Relaxed structures: P21/m Ta2Se3(10-1) on Pm-3m FeNi3(110)

1 cell of Ta2Se3(10-1) on 2 of FeNi3(110), with [010] along [001]; the film is strained by +2.6% and +0.0% in the plane and −0.8% along its normal. The learned potential PET-MAD placed the film on the substrate, for up to three pairs of terminations. DFT then relaxed up to 6 Å on each side of the interface, with the rest of the substrate held and the rest of the film rigid, and the same atoms of each slab alone.

The interface (10 Fe, 30 Ni, 12 Se and 8 Ta atoms), relaxed in r2SCAN+rVV10:
60
Lattice="3.5046 0 0 0 9.9125 0 0 0 35.84" pbc="T T F"
Ni 1.752 1.239 6.803
Ni 1.752 3.717 6.803
Ni 1.752 6.195 6.803
Ni 1.752 8.674 6.803
Fe 0 0 8.042
Ni 0 2.478 8.042
Fe 0 4.956 8.042
Ni 0 7.434 8.042
Ni 1.752 1.239 9.281
Ni 1.752 3.717 9.281
Ni 1.752 6.195 9.281
Ni 1.752 8.674 9.281
Ni 0 0 10.52
Fe 0 2.478 10.52
Ni 0 4.956 10.52
Fe 0 7.434 10.52
Ni 1.752 1.239 11.759
Ni 1.752 3.717 11.759
Ni 1.752 6.195 11.759
Ni 1.752 8.674 11.759
Ni 3.504 2.472 12.982
Fe 3.504 4.957 12.983
Ni 3.504 7.434 13
Fe 3.504 9.907 12.999
Ni 1.751 1.223 14.222
Ni 1.751 3.715 14.199
Ni 1.751 6.197 14.222
Ni 1.751 8.668 14.233
Ni 3.503 4.96 15.434
Fe 3.503 2.462 15.455
Fe 3.502 7.435 15.501
Ni 3.502 9.896 15.487
Ni 1.751 3.715 16.64
Ni 1.75 1.222 16.689
Ni 1.749 6.179 16.71
Ni 1.749 8.661 16.72
Ni 0 2.506 17.818
Fe 3.502 4.949 17.826
Fe 3.497 0.005 17.949
Ni 3.501 7.357 17.925
Se 1.726 0.819 19.685
Se 3.475 3.837 19.92
Se 3.473 7.837 20.148
Ta 1.723 5.915 20.37
Ta 3.477 0.177 21.54
Ta 1.722 2.57 21.504
Ta 3.476 6.812 22.492
Se 1.724 4.972 22.795
Se 3.475 2.048 23.257
Se 1.724 8.77 23.254
Se 3.475 6.676 25.626
Se 1.722 3.549 25.734
Se 3.477 0.645 25.903
Ta 1.725 8.664 26.242
Ta 1.722 5.461 27.387
Ta 3.473 2.976 27.488
Ta 3.471 9.691 28.25
Se 1.72 7.882 28.78
Se 1.724 1.627 29.053
Se 3.473 4.88 29.177

The strained slab of P21/m Ta2Se3(10-1) alone (12 Se and 8 Ta atoms), relaxed in r2SCAN+rVV10:
20
Lattice="3.5046 0 0 0 9.9125 0 0 0 23.04" pbc="T T F"
Se 1.727 0.713 6.749
Se 3.479 3.944 6.82
Se 3.479 7.619 7.153
Ta 1.727 5.794 7.668
Ta 1.727 2.628 8.419
Ta 3.479 0.093 8.555
Ta 3.479 6.801 9.662
Se 1.727 4.946 10.047
Se 3.479 2.029 10.178
Se 1.728 8.775 10.311
Se 3.478 6.694 12.696
Se 1.726 3.567 12.804
Se 3.481 0.663 12.974
Ta 1.728 8.682 13.312
Ta 1.726 5.479 14.457
Ta 3.477 2.994 14.559
Ta 3.475 9.709 15.32
Se 1.724 7.9 15.85
Se 1.728 1.645 16.123
Se 3.477 4.898 16.248

The interface (10 Fe, 30 Ni, 12 Se and 8 Ta atoms), relaxed in r2SCAN+rVV10:
60
Lattice="3.5046 0 0 0 9.9125 0 0 0 35.84" pbc="T T F"
Ni 0 0 6.758
Fe 0 2.478 6.758
Ni 0 4.956 6.758
Fe 0 7.434 6.758
Ni 1.752 1.239 7.997
Ni 1.752 3.717 7.997
Ni 1.752 6.195 7.997
Ni 1.752 8.674 7.997
Fe 0 0 9.236
Ni 0 2.478 9.236
Fe 0 4.956 9.236
Ni 0 7.434 9.236
Ni 1.752 1.239 10.475
Ni 1.752 3.717 10.475
Ni 1.752 6.195 10.475
Ni 1.752 8.674 10.475
Ni 0 0 11.714
Fe 0 2.478 11.714
Ni 0 4.956 11.714
Fe 0 7.434 11.714
Ni 1.749 1.24 12.948
Ni 1.751 3.719 12.951
Ni 1.751 6.198 12.956
Ni 1.752 8.674 12.958
Ni 3.496 2.478 14.184
Fe 3.502 4.963 14.199
Ni 3.504 7.438 14.197
Fe 3.499 9.909 14.198
Ni 1.744 1.238 15.407
Ni 1.741 3.718 15.424
Ni 1.753 6.213 15.43
Ni 1.745 8.67 15.447
Ni 0.003 0.006 16.638
Ni 3.497 4.975 16.629
Fe 3.492 2.497 16.673
Fe 3.489 7.444 16.724
Ni 1.749 1.248 17.818
Ni 1.729 3.766 17.856
Ni 1.729 6.223 17.87
Ni 1.758 8.677 17.891
Se 2.858 1.991 19.713
Se 1.127 5.088 19.806
Se 1.047 9.066 20.058
Ta 2.851 7.143 20.307
Ta 2.85 3.857 21.424
Ta 1.115 1.417 21.525
Ta 1.15 8.081 22.43
Se 2.896 6.248 22.755
Se 2.869 0.113 23.223
Se 1.106 3.337 23.188
Se 1.125 7.953 25.576
Se 2.877 4.825 25.684
Se 1.128 1.921 25.853
Ta 2.88 0.028 26.192
Ta 2.877 6.738 27.337
Ta 1.123 4.252 27.438
Ta 1.122 1.055 28.2
Se 2.875 9.158 28.73
Se 2.879 2.904 29.003
Se 1.123 6.157 29.127
